Relaxed surfaces of Bi3Te (Pmm2)

Miller indices refer to the conventional cell with roughly a = 4.5 Å, b = 6.6 Å, c = 4.7 Å. A slab's termination, or an adsorbate's site, needn't be the most stable one. Unless it was free, the lattice is the bulk crystal's, which may come from another functional.

A (021) slab with CO added as an adsorbate (18 Bi, 1 C, 1 O and 6 Te atoms), relaxed in RPBE with the first 14 atoms held:
26
Lattice="9.1246 0 0 0 11.6641 0 0 0 22.5444" pbc="T T F"
Bi 0 6.079 6.243
Bi 4.562 6.079 6.243
Bi 2.281 8.33 6.285
Bi 6.843 8.33 6.285
Te 2.281 3.714 7.426
Te 6.843 3.714 7.426
Bi 0 7.952 8.62
Bi 4.562 7.952 8.62
Bi 0 2 8.702
Bi 4.562 2 8.702
Te 2.281 0.025 10.06
Te 6.843 0.025 10.06
Bi 2.281 5.758 10.128
Bi 6.843 5.758 10.128
Bi 0 3.84 11.233
Bi 4.562 3.84 11.234
Bi 0 9.516 11.769
Bi 4.562 9.517 11.769
Bi 2.279 1.302 12.74
Bi 6.846 1.302 12.74
Te 2.281 7.675 12.676
Te 6.842 7.675 12.675
Bi 0.001 11.372 14.198
Bi 4.562 11.376 14.197
C 9.086 5.776 16.6
O 8.962 6.794 17.098

A (021) slab with CO added as an adsorbate (18 Bi, 1 C, 1 O and 6 Te atoms), relaxed in RPBE with the first 14 atoms held:
26
Lattice="9.1246 0 0 0 11.6641 0 0 0 22.5444" pbc="T T F"
Bi 0 11.369 6.01
Bi 4.562 11.369 6.01
Bi 2.281 1.384 7.336
Bi 6.843 1.384 7.336
Te 2.281 7.855 7.562
Te 6.843 7.855 7.562
Bi 0 9.703 8.62
Bi 4.562 9.703 8.62
Bi 0 3.991 8.702
Bi 4.562 3.991 8.702
Bi 2.281 5.758 9.917
Bi 6.843 5.758 9.917
Te 2.281 0.025 9.985
Te 6.843 0.025 9.985
Bi 4.663 2.244 11.186
Bi 0.05 2.27 11.245
Bi 8.714 7.858 11.733
Bi 4.048 8.149 12.176
Te 6.881 3.726 12.611
Te 2.233 3.894 12.737
Bi 6.62 8.57 13.869
Bi 0.446 6.094 14.019
Bi 4.879 6.019 14.164
Bi 2.673 8.058 14.909
O 0.206 0.896 15.868
C 0.061 11.511 16.292

A (021) slab (18 Bi and 6 Te atoms), relaxed in RPBE with the first 14 atoms held:
24
Lattice="9.1246 0 0 0 11.6641 0 0 0 22.5444" pbc="T T F"
Bi 0 11.369 6.01
Bi 4.562 11.369 6.01
Bi 2.281 1.384 7.336
Bi 6.843 1.384 7.336
Te 2.281 7.855 7.562
Te 6.843 7.855 7.562
Bi 0 9.703 8.62
Bi 4.562 9.703 8.62
Bi 0 3.991 8.702
Bi 4.562 3.991 8.702
Bi 2.281 5.758 9.917
Bi 6.843 5.758 9.917
Te 2.281 0.025 9.985
Te 6.843 0.025 9.985
Bi 4.663 2.244 11.186
Bi 0.05 2.27 11.245
Bi 8.714 7.858 11.733
Bi 4.048 8.149 12.176
Te 6.881 3.726 12.611
Te 2.233 3.894 12.737
Bi 6.62 8.57 13.869
Bi 0.446 6.094 14.019
Bi 4.879 6.019 14.164
Bi 2.673 8.058 14.909

A (021) slab with CO2H added as an adsorbate (18 Bi, 1 C, 1 H, 2 O and 6 Te atoms), relaxed in RPBE with the first 14 atoms held:
28
Lattice="9.1246 0 0 0 11.6641 0 0 0 22.5444" pbc="T T F"
Bi 0 6.079 6.243
Bi 4.562 6.079 6.243
Bi 2.281 8.33 6.285
Bi 6.843 8.33 6.285
Te 2.281 3.714 7.426
Te 6.843 3.714 7.426
Bi 0 7.952 8.62
Bi 4.562 7.952 8.62
Bi 0 2 8.702
Bi 4.562 2 8.702
Te 2.281 0.025 10.06
Te 6.843 0.025 10.06
Bi 2.281 5.758 10.128
Bi 6.843 5.758 10.128
Bi 4.565 3.864 11.218
Bi 9.121 3.865 11.216
Bi 0.089 9.699 11.707
Bi 4.438 9.717 11.683
Te 6.832 7.821 12.535
Te 2.277 7.75 12.627
Bi 6.843 1.319 12.749
Bi 2.28 1.548 13.399
Bi 4.627 11.367 14.269
Bi 9.056 11.371 14.276
C 2.213 2.562 15.601
O 3.301 3.391 15.774
O 1.35 2.438 16.448
H 3.2 3.808 16.66
